Relaxed structures: I4/mcm W5Si3(110) on Pm-3m LaMg(110)

4 cells of W5Si3(110) on 6 of LaMg(110), with [001] along [1-12]; the film is strained by +1.2% and −1.4% in the plane and +0.2% along its normal. The learned potential PET-MAD placed the film on the substrate, for up to three pairs of terminations. DFT then relaxed up to 6 Å on each side of the interface, with the rest of the substrate held and the rest of the film rigid, and the same atoms of each slab alone.

The interface (30 La, 30 Mg, 48 Si and 80 W atoms), relaxed in r2SCAN+rVV10:
188
Lattice="7.9269 5.6052 0 -7.9269 11.2103 0 0 0 40.32" pbc="T T F"
Mg 1.98 2.794 7.239
La -0.001 5.597 7.232
La 3.962 5.597 7.232
Mg -1.983 8.399 7.239
Mg 1.98 8.399 7.239
Mg 5.944 8.399 7.239
La -3.965 11.202 7.232
La -0.001 11.202 7.232
La 3.962 11.202 7.232
Mg -1.983 14.004 7.239
Mg 1.98 14.004 7.239
La -0.001 16.807 7.232
La -0.002 2.804 9.948
La 3.962 2.804 9.948
Mg -1.978 5.608 9.916
Mg 1.985 5.608 9.916
Mg 5.949 5.608 9.916
La -3.965 8.409 9.948
La -0.002 8.409 9.948
La 3.962 8.409 9.948
Mg -5.942 11.213 9.916
Mg -1.978 11.213 9.916
Mg 1.985 11.213 9.916
La -0.002 14.015 9.948
La 0 0 12.731
Mg -1.982 2.803 12.731
Mg 1.982 2.803 12.731
La -3.963 5.605 12.731
La 0 5.605 12.731
La 3.963 5.605 12.731
Mg -5.945 8.408 12.731
Mg -1.982 8.408 12.731
Mg 1.982 8.408 12.731
La -3.964 11.21 12.731
La 0 11.21 12.731
Mg -1.982 14.013 12.731
La 0.113 13.567 15.33
Mg 2.063 5.144 15.406
Mg 5.945 5.065 15.434
La 3.995 7.88 15.445
La -0.092 2.489 15.507
Mg -2.238 5.193 15.543
La 0 7.95 15.487
Mg 2.165 10.714 15.547
La -3.963 13.591 15.511
La -3.987 8.207 15.55
Mg -6.234 10.864 15.582
Mg -1.641 10.832 15.786
La 0.012 5.609 18.021
La -4 11.233 18.051
Mg -1.657 13.438 18.14
Mg -6.384 9.097 18.156
Mg 2.239 8.411 18.265
Mg 5.642 8.581 18.289
La 6.863 5.43 18.608
La 0.949 11.507 18.595
La 3.557 4.825 18.703
La -3.634 6.402 18.677
Mg -1.305 9.008 18.822
Mg 1.216 2.269 18.899
Si -0.042 14.067 20.51
Si -1.968 4.343 20.6
Si 1.9 7.007 20.591
W 4.662 7.379 20.704
W -5.169 8.758 20.712
W 3.173 9.577 20.718
W -6.681 10.977 20.709
W -1.308 11.541 20.697
W -2.834 13.783 20.718
W 0.8 4.531 20.758
W -0.86 6.803 20.753
Si -3.996 11.273 20.806
W 2.521 2.138 21.518
W -0.625 2.218 21.47
W 0.536 9.123 21.463
W -2.587 9.189 21.502
W 6.455 4.825 21.629
W 1.401 12.11 21.621
W 3.411 5.079 21.667
W -3.473 6.262 21.662
Si 0.603 0.577 22.966
Si 4.566 3.303 23.024
Si 1.285 3.763 23.014
W -1.033 4.961 23.003
W 0.965 6.377 23.004
Si 5.292 6.617 22.989
Si -1.351 7.573 23.011
W 2.928 7.768 22.975
Si -4.641 8.031 23.02
W 4.925 9.184 22.974
Si 2.562 10.332 23
W -5.006 10.593 23.045
Si -0.675 10.765 22.968
W -2.992 11.948 23.042
W -1.007 13.37 22.959
W 0.933 14.781 22.96
W 2.544 2.029 24.308
W -0.623 2.305 24.281
W 6.496 4.831 24.293
W 3.333 5.106 24.31
W -3.404 6.236 24.311
W 0.548 9.035 24.283
W -2.614 9.304 24.299
W 1.357 12.111 24.293
Si -2.028 4.253 25.27
Si 1.953 7.086 25.27
Si -3.998 11.272 25.294
Si -0.037 14.075 25.256
W 0.757 4.543 25.369
W -0.829 6.792 25.368
W 4.73 7.341 25.356
W -5.199 8.744 25.377
W 3.127 9.6 25.361
W -6.79 10.998 25.354
W -1.213 11.547 25.357
W -2.799 13.802 25.377
Si 0.954 2.165 26.365
Si 2.936 3.567 26.363
Si 4.917 4.967 26.365
Si 6.899 6.369 26.363
Si -3.009 7.77 26.363
Si -1.028 9.171 26.365
Si 0.954 10.573 26.363
Si 2.936 11.974 26.365
W -1.222 3.142 27.371
W -2.814 5.392 27.371
W 2.741 5.945 27.371
W 1.15 8.195 27.371
W -3.204 10.149 27.371
W -4.796 12.398 27.371
W 0.76 12.951 27.371
W -0.832 15.201 27.371
Si -0.036 5.666 27.477
Si 3.927 8.469 27.477
Si -5.981 9.87 27.477
Si -2.018 12.673 27.477
W 0.552 0.634 28.402
W 4.515 3.436 28.402
W 1.359 3.693 28.399
W 5.323 6.496 28.399
W -1.43 7.64 28.402
W -4.586 7.897 28.399
W 2.533 10.443 28.402
W -0.622 10.7 28.399
W -1.031 4.967 29.725
W 0.953 6.365 29.725
W 2.933 7.769 29.725
W 4.917 9.168 29.725
W -4.992 10.569 29.725
W -3.013 11.973 29.725
W -1.028 13.372 29.725
W 0.951 14.776 29.725
Si 2.58 1.96 29.765
Si -0.674 2.365 29.766
Si 6.544 4.762 29.765
Si 3.289 5.167 29.766
Si -3.365 6.163 29.765
Si 0.598 8.966 29.765
Si -2.656 9.371 29.766
Si 1.307 12.174 29.766
W 0.579 0.59 31.15
W 4.543 3.392 31.15
W -1.403 7.596 31.15
W 2.561 10.399 31.15
W 1.328 3.74 31.154
W 5.292 6.542 31.154
W -4.617 7.943 31.154
W -0.653 10.746 31.154
W -1.227 3.147 32.099
W -2.812 5.385 32.095
Si -0.04 5.669 32.111
W 2.737 5.949 32.099
W 1.151 8.188 32.095
Si 3.924 8.472 32.111
Si -5.985 9.873 32.111
W -3.209 10.153 32.099
W -4.794 12.392 32.095
Si -2.021 12.675 32.111
W 0.755 12.956 32.099
W -0.831 15.194 32.095
Si 0.95 2.163 33.211
Si 2.932 3.561 33.209
Si 4.913 4.965 33.211
Si 6.895 6.363 33.209
Si -3.013 7.765 33.209
Si -1.032 9.169 33.211
Si 0.95 10.567 33.209
Si 2.931 11.972 33.211

The strained slab of I4/mcm W5Si3(110) alone (48 Si and 80 W atoms), relaxed in r2SCAN+rVV10:
128
Lattice="7.9269 5.6052 0 -7.9269 11.2103 0 0 0 25.92" pbc="T T F"
Si -2.01 4.254 6.584
Si 1.953 7.056 6.584
Si -3.992 11.26 6.584
Si -0.029 14.063 6.584
W 0.712 4.608 6.856
W -0.77 6.703 6.856
W 4.675 7.411 6.856
W -5.234 8.812 6.856
W 3.194 9.506 6.856
W -6.715 10.907 6.856
W -1.27 11.615 6.856
W -2.751 13.71 6.856
W 2.515 2.058 7.664
W -0.591 2.246 7.664
W 6.479 4.86 7.664
W 3.373 5.048 7.664
W -3.43 6.261 7.664
W 0.534 9.064 7.664
W -2.572 9.252 7.664
W 1.391 12.055 7.664
Si 0.613 0.544 9.08
Si 4.576 3.347 9.08
Si 1.312 3.76 9.079
W -1.026 4.95 9.064
W 0.968 6.36 9.064
Si 5.275 6.562 9.079
Si -1.369 7.55 9.08
W 2.938 7.753 9.064
Si -4.633 7.963 9.079
W 4.932 9.163 9.064
Si 2.595 10.353 9.08
W -4.977 10.564 9.064
Si -0.67 10.766 9.079
W -3.008 11.957 9.064
W -1.013 13.367 9.064
W 0.956 14.759 9.064
W 2.544 2.016 10.387
W -0.62 2.288 10.386
W 6.508 4.818 10.387
W 3.343 5.091 10.386
W -3.401 6.22 10.387
W 0.562 9.022 10.387
W -2.602 9.295 10.386
W 1.362 12.097 10.386
Si -2.011 4.254 11.353
W 0.771 4.525 11.431
W -0.829 6.786 11.433
Si 1.953 7.057 11.353
W 4.734 7.327 11.431
W -5.174 8.729 11.431
W 3.135 9.589 11.433
W -6.774 10.99 11.433
Si -3.992 11.26 11.353
W -1.211 11.531 11.431
W -2.81 13.793 11.433
Si -0.029 14.063 11.353
Si 0.962 2.152 12.449
Si 2.943 3.554 12.447
Si 4.925 4.955 12.449
Si 6.907 6.357 12.447
Si -3.002 7.758 12.447
Si -1.02 9.159 12.449
Si 0.962 10.56 12.447
Si 2.943 11.961 12.449
W -1.214 3.13 13.456
W -2.806 5.38 13.456
W 2.749 5.932 13.456
W 1.157 8.182 13.456
W -3.196 10.136 13.456
W -4.788 12.386 13.456
W 0.767 12.939 13.456
W -0.824 15.189 13.456
Si -0.029 5.654 13.562
Si 3.935 8.457 13.562
Si -5.974 9.858 13.562
Si -2.01 12.66 13.562
W 0.559 0.621 14.487
W 4.523 3.424 14.487
W 1.367 3.681 14.484
W 5.331 6.483 14.484
W -1.422 7.628 14.487
W -4.578 7.885 14.484
W 2.541 10.43 14.487
W -0.615 10.687 14.484
Si 2.588 1.947 15.85
Si 6.551 4.75 15.85
W -1.023 4.954 15.81
Si -3.357 6.151 15.85
W 0.961 6.353 15.809
W 2.94 7.757 15.81
Si 0.606 8.954 15.85
W 4.925 9.156 15.809
W -4.984 10.557 15.809
W -3.005 11.961 15.81
W -1.02 13.359 15.809
W 0.959 14.763 15.81
Si -0.667 2.352 15.851
Si 3.297 5.155 15.851
Si -2.648 9.359 15.851
Si 1.315 12.161 15.851
W 0.587 0.577 17.234
W 4.55 3.38 17.234
W 1.336 3.727 17.239
W 5.299 6.53 17.239
W -1.395 7.584 17.234
W -4.609 7.931 17.239
W 2.569 10.386 17.234
W -0.646 10.734 17.239
W -1.219 3.134 18.183
W -2.804 5.373 18.18
Si -0.032 5.657 18.195
W 2.744 5.937 18.183
W 1.159 8.176 18.18
Si 3.932 8.459 18.195
Si -5.977 9.86 18.195
W -3.201 10.141 18.183
W -4.786 12.38 18.18
Si -2.014 12.663 18.195
W 0.763 12.943 18.183
W -0.823 15.182 18.18
Si 0.957 2.15 19.295
Si 2.94 3.548 19.294
Si 4.921 4.953 19.295
Si 6.903 6.351 19.294
Si -3.005 7.752 19.294
Si -1.024 9.157 19.295
Si 0.958 10.555 19.294
Si 2.939 11.959 19.295

The interface (30 La, 30 Mg, 48 Si and 80 W atoms), relaxed in r2SCAN+rVV10:
188
Lattice="7.9269 5.6052 0 -7.9269 11.2103 0 0 0 40.32" pbc="T T F"
Mg 1.98 2.794 7.067
La -0.001 5.597 7.06
La 3.962 5.597 7.06
Mg -1.983 8.399 7.067
Mg 1.98 8.399 7.067
Mg 5.944 8.399 7.067
La -3.965 11.202 7.06
La -0.001 11.202 7.06
La 3.962 11.202 7.06
Mg -1.983 14.004 7.067
Mg 1.98 14.004 7.067
La -0.001 16.807 7.06
Mg -1.978 5.608 9.744
Mg 1.985 5.608 9.744
Mg 5.949 5.608 9.744
Mg -5.942 11.213 9.744
Mg -1.978 11.213 9.744
Mg 1.985 11.213 9.744
La -0.002 2.804 9.776
La 3.962 2.804 9.776
La -3.965 8.409 9.776
La -0.002 8.409 9.776
La 3.962 8.409 9.776
La -0.002 14.015 9.776
La 0 0 12.559
Mg -1.982 2.803 12.559
Mg 1.982 2.803 12.559
La -3.963 5.605 12.559
La 0 5.605 12.559
La 3.963 5.605 12.559
Mg -5.945 8.408 12.559
Mg -1.982 8.408 12.559
Mg 1.982 8.408 12.559
La -3.964 11.21 12.559
La 0 11.21 12.559
Mg -1.982 14.013 12.559
La 3.987 2.939 15.141
Mg -1.859 5.51 15.187
Mg -1.91 11.351 15.22
Mg 1.797 5.662 15.338
La -3.845 8.216 15.281
La 0.07 14.165 15.301
La 0.045 2.692 15.357
La 3.772 8.45 15.364
Mg 1.847 11.184 15.369
Mg 5.793 5.654 15.637
Mg -5.589 11.2 15.604
La -0.356 8.477 16.258
Mg 2.575 2.19 17.856
La 4.333 10.659 17.99
Mg -2.229 14.464 18.018
La -0.25 4.786 18.143
Mg 5.575 7.651 18.059
Mg -5.321 9.039 18.085
La -2.954 11.252 18.316
La -7.832 11.208 18.444
La 0.647 12.122 18.445
La 3.023 5.435 18.549
Mg 1.79 8.799 18.727
Mg -2.553 8.075 19.038
Si -0.647 9.754 19.714
Si 1.162 2.731 19.881
Si 5.452 5.58 19.933
Si -4.76 6.968 19.898
Si 0.322 14.628 20.818
Si -1.732 4.847 20.857
W -0.428 7.329 20.91
W 4.977 8.014 20.893
W -4.84 9.382 20.927
W -2.434 14.361 20.934
W 1.096 5.092 21.012
Si 2.293 7.567 20.979
W 3.385 10.176 20.965
W -6.303 11.609 20.993
Si -3.655 11.918 21.013
W -0.946 12.125 20.993
W 2.909 2.718 21.84
W -3.05 6.824 21.805
W 0.913 9.64 21.797
W -2.282 9.831 21.778
W -0.37 2.867 21.859
W 6.968 5.392 21.904
W 3.728 5.669 21.878
W 1.642 12.703 21.913
W -0.696 5.552 23.239
Si 5.619 7.156 23.213
Si -1.029 8.142 23.217
Si -4.266 8.562 23.232
Si 0.969 1.17 23.261
Si 4.94 3.93 23.255
W -2.668 4.161 23.257
Si 1.651 4.371 23.291
W 1.299 6.957 23.293
W 3.278 8.352 23.289
W -6.611 9.746 23.251
Si 2.934 10.954 23.265
W -4.63 11.162 23.301
Si -0.326 11.346 23.266
W -2.643 12.552 23.304
W -0.661 13.973 23.265
W 2.894 2.621 24.58
W -0.285 2.884 24.593
W 6.862 5.431 24.606
W 3.7 5.687 24.587
W -3.054 6.827 24.58
W 0.909 9.616 24.574
W -2.254 9.877 24.571
W 1.707 12.688 24.605
Si -1.665 4.857 25.537
Si 0.326 14.665 25.539
W 1.113 5.127 25.641
W -0.473 7.378 25.643
Si 2.302 7.655 25.56
W 5.076 7.93 25.641
W -4.833 9.331 25.641
W 3.491 10.18 25.643
W -6.418 11.582 25.643
Si -3.642 11.855 25.563
W -0.869 12.134 25.641
W -2.455 14.384 25.643
Si -0.672 1.348 26.645
Si 1.31 2.749 26.647
Si 3.291 4.151 26.645
Si 5.273 5.552 26.647
Si -4.636 6.953 26.647
Si -2.654 8.355 26.645
Si -0.672 9.756 26.647
Si 1.31 11.157 26.645
W -0.866 3.726 27.654
W -2.458 5.976 27.654
W 3.097 6.529 27.654
W 1.505 8.779 27.654
W -2.848 10.733 27.654
W -4.44 12.983 27.654
W 1.115 13.536 27.654
W -0.477 15.785 27.654
Si 0.319 6.251 27.76
Si 4.283 9.053 27.76
Si -5.626 10.454 27.76
Si -1.663 13.257 27.76
W 0.908 1.217 28.686
W 4.872 4.019 28.686
W 1.714 4.278 28.684
W 5.678 7.08 28.684
W -1.073 8.223 28.686
W -4.231 8.482 28.684
W 2.89 11.026 28.686
W -0.268 11.284 28.684
Si 2.953 2.558 30.032
Si -0.337 2.933 30.032
W -2.655 4.141 30.015
Si 6.917 5.361 30.032
W -0.675 5.559 30.015
Si 3.626 5.736 30.032
Si -2.992 6.762 30.032
W 1.308 6.944 30.015
W 3.289 8.361 30.015
Si 0.972 9.565 30.032
W -6.62 9.763 30.015
Si -2.319 9.94 30.032
W -4.637 11.148 30.015
W -2.656 12.565 30.015
Si 1.644 12.742 30.032
W -0.673 13.95 30.015
W 0.989 1.241 31.434
W 4.953 4.043 31.434
W 1.631 4.257 31.433
W 5.594 7.059 31.433
W -0.992 8.247 31.434
W -4.314 8.461 31.433
W 2.971 11.05 31.434
W -0.351 11.263 31.433
W -0.891 3.698 32.328
W -2.431 6.011 32.329
W 3.072 6.501 32.328
W 1.532 8.814 32.329
W -2.873 10.704 32.328
W -4.413 13.018 32.329
W 1.09 13.507 32.328
W -0.449 15.82 32.329
Si 0.319 6.252 32.437
Si 4.282 9.054 32.437
Si -5.627 10.456 32.437
Si -1.663 13.258 32.437
Si -0.677 1.349 33.385
Si 3.287 4.151 33.385
Si -2.658 8.355 33.385
Si 1.305 11.157 33.385

The strained slab of I4/mcm W5Si3(110) alone (48 Si and 80 W atoms), relaxed in r2SCAN+rVV10:
128
Lattice="7.9269 5.6052 0 -7.9269 11.2103 0 0 0 26.88" pbc="T T F"
Si 1.372 2.71 6.729
Si 5.335 5.513 6.729
Si -4.573 6.914 6.729
Si -0.61 9.716 6.729
Si -1.601 4.811 7.614
Si 2.362 7.614 7.614
Si -3.583 11.818 7.614
Si 0.381 14.62 7.614
W 1.155 5.048 7.79
W -0.393 7.378 7.79
W 5.118 7.85 7.79
W -4.791 9.252 7.79
W 3.571 10.181 7.79
W -6.338 11.582 7.79
W -0.827 12.054 7.79
W -2.374 14.385 7.79
W 3.028 2.642 8.655
W -0.285 2.777 8.655
W 6.992 5.445 8.655
W 3.679 5.58 8.655
W -2.917 6.846 8.655
W 1.047 9.648 8.655
W -2.266 9.784 8.655
W 1.697 12.586 8.655
W -2.59 4.124 10.05
W -0.613 5.499 10.049
W 1.374 6.927 10.05
W 3.351 8.302 10.049
W -6.558 9.703 10.049
W -4.571 11.131 10.05
W -2.594 12.505 10.049
W -0.608 13.933 10.05
Si 1.039 1.109 10.068
Si 5.003 3.912 10.068
Si 1.704 4.31 10.067
Si 5.668 7.112 10.067
Si -0.943 8.116 10.068
Si -4.241 8.513 10.067
Si 3.021 10.918 10.068
Si -0.278 11.316 10.067
W 2.96 2.577 11.383
W -0.217 2.842 11.383
W 6.923 5.379 11.383
W 3.747 5.645 11.383
W -2.985 6.781 11.383
W 0.978 9.583 11.383
W -2.198 9.849 11.383
W 1.765 12.651 11.383
Si -1.601 4.812 12.335
Si 2.362 7.614 12.335
Si -3.583 11.818 12.335
Si 0.381 14.621 12.335
W 1.174 5.088 12.432
W -0.412 7.338 12.434
W 5.137 7.89 12.432
W -4.772 9.291 12.432
W 3.552 10.141 12.434
W -6.357 11.542 12.434
W -0.808 12.094 12.432
W -2.394 14.345 12.434
Si -0.611 1.309 13.436
Si 1.371 2.709 13.438
Si 3.352 4.111 13.436
Si 5.334 5.512 13.438
Si -4.574 6.913 13.438
Si -2.593 8.315 13.436
Si -0.611 9.716 13.438
Si 1.371 11.118 13.436
W -0.805 3.687 14.444
W -2.397 5.937 14.444
W 3.158 6.489 14.444
W 1.566 8.739 14.444
W -2.787 10.693 14.444
W -4.379 12.943 14.444
W 1.176 13.496 14.444
W -0.416 15.746 14.444
Si 0.38 6.211 14.551
Si 4.344 9.014 14.551
Si -5.565 10.415 14.551
Si -1.602 13.217 14.551
W 0.969 1.177 15.476
W 4.933 3.98 15.476
W 1.775 4.238 15.475
W 5.739 7.041 15.475
W -1.012 8.184 15.476
W -4.17 8.442 15.475
W 2.951 10.986 15.476
W -0.207 11.244 15.475
Si 3.014 2.518 16.823
Si -0.276 2.894 16.823
W -2.594 4.101 16.806
Si 6.978 5.321 16.823
W -0.614 5.519 16.805
Si 3.687 5.696 16.823
Si -2.931 6.722 16.823
W 1.369 6.904 16.806
W 3.35 8.322 16.805
Si 1.033 9.525 16.823
W -6.559 9.723 16.805
Si -2.258 9.9 16.823
W -4.576 11.108 16.806
W -2.595 12.526 16.805
Si 1.705 12.703 16.823
W -0.612 13.911 16.806
W 1.05 1.201 18.225
W 5.014 4.004 18.225
W 1.692 4.217 18.224
W 5.655 7.02 18.224
W -0.931 8.208 18.225
W -4.253 8.421 18.224
W 3.032 11.01 18.225
W -0.29 11.224 18.224
W -0.83 3.658 19.119
W -2.37 5.971 19.12
W 3.133 6.461 19.119
W 1.593 8.774 19.12
W -2.812 10.665 19.119
W -4.352 12.978 19.12
W 1.151 13.467 19.119
W -0.388 15.78 19.12
Si 0.38 6.212 19.228
Si 4.343 9.015 19.228
Si -5.566 10.416 19.228
Si -1.602 13.219 19.228
Si -0.616 1.309 20.176
Si 3.348 4.112 20.176
Si -2.597 8.315 20.176
Si 1.366 11.118 20.176

The interface (30 La, 30 Mg, 48 Si and 80 W atoms), relaxed in r2SCAN+rVV10:
188
Lattice="7.9269 5.6052 0 -7.9269 11.2103 0 0 0 40.32" pbc="T T F"
Mg 1.98 2.794 7.291
La -0.001 5.597 7.285
La 3.962 5.597 7.285
Mg -1.983 8.399 7.291
Mg 1.98 8.399 7.291
Mg 5.944 8.399 7.291
La -3.965 11.202 7.285
La -0.001 11.202 7.285
La 3.962 11.202 7.285
Mg -1.983 14.004 7.291
Mg 1.98 14.004 7.291
La -0.001 16.807 7.285
La -0.002 2.804 10
La 3.962 2.804 10
Mg -1.978 5.608 9.968
Mg 1.985 5.608 9.968
Mg 5.949 5.608 9.968
La -3.965 8.409 10
La -0.002 8.409 10
La 3.962 8.409 10
Mg -5.942 11.213 9.968
Mg -1.978 11.213 9.968
Mg 1.985 11.213 9.968
La -0.002 14.015 10
La 0 0 12.783
Mg -1.982 2.803 12.783
Mg 1.982 2.803 12.783
La -3.963 5.605 12.783
La 0 5.605 12.783
La 3.963 5.605 12.783
Mg -5.945 8.408 12.783
Mg -1.982 8.408 12.783
Mg 1.982 8.408 12.783
La -3.964 11.21 12.783
La 0 11.21 12.783
Mg -1.982 14.013 12.783
La -0.009 2.992 15.446
La -3.948 8.614 15.381
Mg 2.004 11.501 15.499
La -0.103 14.188 15.527
Mg 6.004 5.867 15.57
La 0.044 8.428 15.577
La 3.817 8.553 15.594
Mg -1.927 11.257 15.585
La -3.872 14.039 15.57
Mg -2.094 5.716 15.744
Mg -6.054 11.347 15.702
Mg 2.046 5.633 15.831
Mg -5.95 8.616 18.073
La 0.129 10.49 18.076
Mg -2.042 3.09 18.236
Mg -2.37 8.532 18.23
Mg 1.726 3.045 18.289
La 4.422 4.85 18.364
La -3.969 11.618 18.517
La 3.687 11.346 18.606
La 0.031 0.351 18.832
La -0.209 5.901 18.809
Mg -1.082 13.711 18.777
Mg 2.538 8.035 18.85
Si -0.087 3.218 20.344
Si 1.967 4.658 20.419
Si -4.062 8.865 20.382
Si -1.997 10.261 20.39
Si 5.839 7.378 20.465
Si -0.13 11.776 20.538
Si 1.902 13.047 20.452
Si 3.785 6.226 20.62
W 2.137 2.212 21.45
Si 2.932 9.599 21.415
Si -3.049 13.742 21.393
W -2.257 4.261 21.466
W 6.099 5.025 21.543
W 0.148 9.259 21.506
W -3.781 6.513 21.578
Si -1.096 6.785 21.554
W 1.622 7.084 21.583
Si -6.934 10.935 21.567
W -4.207 11.208 21.567
W -0.263 14.133 21.574
W -0.438 1.696 22.473
W 3.529 4.462 22.493
W 0.331 4.798 22.467
W -2.422 8.751 22.501
W -5.603 8.98 22.524
W 1.556 11.492 22.516
W -1.678 11.842 22.547
W 4.289 7.684 22.566
Si 1.587 3.037 23.832
Si -1.673 3.488 23.841
Si 5.554 5.849 23.876
W -2.026 6.059 23.899
Si 2.268 6.262 23.882
Si -4.348 7.249 23.893
W -0.056 7.463 23.898
W 1.937 8.872 23.862
Si -0.401 10.046 23.867
W 3.903 10.267 23.869
Si -3.699 10.467 23.891
W -6.013 11.671 23.899
W -4.016 13.064 23.861
Si 0.288 13.266 23.886
W -2.051 14.456 23.87
W -0.058 15.865 23.898
W -0.458 1.742 25.209
W 3.497 4.527 25.217
W 0.352 4.773 25.202
W 4.328 7.585 25.233
W -2.44 8.741 25.222
W -5.592 8.983 25.229
W 1.52 11.534 25.233
W -1.633 11.784 25.234
Si -1.047 6.759 26.162
Si 2.917 9.562 26.162
Si -6.992 10.963 26.162
Si -3.029 13.766 26.162
W 2.126 2.28 26.269
W -2.234 4.233 26.267
W 6.089 5.083 26.269
W -3.82 6.484 26.269
W 1.729 7.036 26.267
W 0.144 9.287 26.269
W -4.216 11.24 26.267
W -0.252 14.042 26.267
Si -0.055 3.257 27.271
Si 1.926 4.658 27.273
Si 3.908 6.059 27.271
Si 5.89 7.46 27.273
Si -4.019 8.862 27.273
Si -2.037 10.263 27.271
Si -0.055 11.664 27.273
Si 1.926 13.066 27.271
W 0.141 0.879 28.276
W 4.105 3.682 28.276
W -0.248 5.636 28.277
W -1.841 7.886 28.276
W 3.715 8.438 28.277
W -6.193 9.84 28.277
W 2.123 10.688 28.276
W -2.23 12.642 28.277
Si -3.027 5.356 28.363
Si 0.937 8.159 28.363
Si -5.008 12.362 28.363
Si -1.045 15.165 28.363
W 1.533 3.116 29.319
W -1.638 3.394 29.32
W 5.496 5.918 29.319
W 2.325 6.197 29.32
W -4.412 7.319 29.319
W -0.449 10.122 29.319
W -3.62 10.401 29.32
W 0.344 13.203 29.32
Si -0.426 1.673 30.643
Si 3.538 4.475 30.643
Si 0.313 4.832 30.644
W -2.043 6.053 30.645
W -0.05 7.465 30.643
Si 4.276 7.635 30.644
Si -2.407 8.679 30.643
W 1.921 8.856 30.645
Si -5.632 9.036 30.644
W 3.914 10.267 30.643
Si 1.556 11.482 30.643
W -5.995 11.669 30.643
Si -1.669 11.839 30.644
W -4.024 13.06 30.645
W -2.031 14.471 30.643
W -0.061 15.862 30.645
W 1.578 3.052 32.015
W -1.683 3.463 32.014
W 5.541 5.854 32.015
W 2.281 6.266 32.014
W -4.367 7.256 32.015
W -0.404 10.058 32.015
W -3.664 10.47 32.014
W 0.299 13.272 32.014
W 0.201 0.792 32.853
W 4.164 3.594 32.853
W -0.312 5.727 32.853
W -1.781 7.798 32.853
W 3.651 8.53 32.853
W -6.258 9.931 32.853
W 2.182 10.601 32.853
W -2.294 12.734 32.853
Si -3.029 5.355 33.098
Si 0.934 8.158 33.098
Si -5.011 12.362 33.098
Si -1.047 15.164 33.098

The strained slab of I4/mcm W5Si3(110) alone (48 Si and 80 W atoms), relaxed in r2SCAN+rVV10:
128
Lattice="7.9269 5.6052 0 -7.9269 11.2103 0 0 0 25.92" pbc="T T F"
Si -0.064 3.238 6.679
Si 1.918 4.639 6.679
Si 3.899 6.041 6.68
Si 5.881 7.442 6.679
Si -4.027 8.843 6.679
Si -2.046 10.245 6.679
Si -0.064 11.646 6.679
Si 1.918 13.047 6.679
Si -1.054 6.742 7.645
Si 2.909 9.544 7.645
Si -7 10.946 7.645
Si -3.036 13.748 7.645
W 2.123 2.248 7.769
W -2.251 4.229 7.769
W 6.086 5.05 7.769
W -3.822 6.452 7.769
W 1.712 7.032 7.769
W 0.141 9.254 7.769
W -4.233 11.236 7.769
W -0.269 14.038 7.769
W -0.442 1.672 8.719
W 3.521 4.474 8.719
W 0.314 4.805 8.719
W 4.278 7.607 8.719
W -2.424 8.678 8.719
W -5.631 9.009 8.719
W 1.539 11.481 8.719
W -1.667 11.811 8.719
Si 1.573 3.025 10.08
Si -1.701 3.451 10.08
Si 5.536 5.828 10.08
W -2.04 6.045 10.079
Si 2.263 6.254 10.08
Si -4.372 7.229 10.08
W -0.069 7.438 10.08
W 1.923 8.848 10.079
Si -0.409 10.031 10.08
W 3.894 10.241 10.08
Si -3.682 10.458 10.079
W -6.015 11.642 10.08
W -4.022 13.051 10.079
Si 0.281 13.26 10.08
W -2.051 14.444 10.08
W -0.059 15.854 10.079
W -0.471 1.713 11.42
W 3.493 4.516 11.42
W 0.343 4.764 11.419
W 4.307 7.567 11.419
W -2.452 8.72 11.42
W -5.602 8.968 11.419
W 1.511 11.522 11.42
W -1.639 11.771 11.419
Si -1.056 6.741 12.361
Si 2.907 9.544 12.361
Si -7.001 10.945 12.361
Si -3.038 13.748 12.361
W 2.116 2.262 12.467
W -2.243 4.215 12.465
W 6.08 5.065 12.467
W -3.829 6.466 12.467
W 1.72 7.018 12.465
W 0.135 9.268 12.467
W -4.225 11.222 12.465
W -0.262 14.024 12.465
Si -0.064 3.239 13.47
Si 1.917 4.64 13.472
Si 3.899 6.042 13.47
Si 5.881 7.442 13.472
Si -4.028 8.844 13.472
Si -2.046 10.245 13.47
Si -0.064 11.646 13.472
Si 1.917 13.048 13.47
W 0.132 0.861 14.475
W 4.096 3.664 14.475
W -0.257 5.618 14.476
W -1.85 7.868 14.475
W 3.706 8.421 14.476
W -6.202 9.822 14.476
W 2.114 10.67 14.475
W -2.239 12.624 14.476
Si -3.036 5.338 14.562
Si 0.928 8.141 14.562
Si -5.017 12.344 14.562
Si -1.054 15.147 14.562
W 1.524 3.098 15.517
W -1.647 3.376 15.518
W 5.487 5.9 15.517
W 2.316 6.179 15.518
W -4.421 7.301 15.517
W -0.458 10.104 15.517
W -3.629 10.383 15.518
W 0.334 13.185 15.518
Si -0.435 1.655 16.842
Si 3.529 4.457 16.842
Si 0.304 4.814 16.843
W -2.052 6.035 16.844
W -0.059 7.447 16.841
Si 4.267 7.617 16.843
Si -2.417 8.661 16.842
W 1.912 8.838 16.844
Si -5.641 9.018 16.843
W 3.905 10.249 16.841
Si 1.547 11.464 16.842
W -6.004 11.651 16.841
Si -1.678 11.821 16.843
W -4.034 13.042 16.844
W -2.041 14.453 16.841
W -0.07 15.844 16.844
W 1.569 3.034 18.213
W -1.692 3.445 18.213
W 5.532 5.836 18.213
W 2.272 6.248 18.213
W -4.376 7.238 18.213
W -0.413 10.04 18.213
W -3.674 10.452 18.213
W 0.29 13.254 18.213
W 0.191 0.774 19.052
W 4.155 3.576 19.052
W -0.321 5.709 19.052
W -1.79 7.78 19.052
W 3.642 8.512 19.052
W -6.267 9.913 19.052
W 2.173 10.583 19.052
W -2.303 12.716 19.052
Si -3.038 5.337 19.297
Si 0.925 8.14 19.297
Si -5.02 12.344 19.297
Si -1.057 15.146 19.297
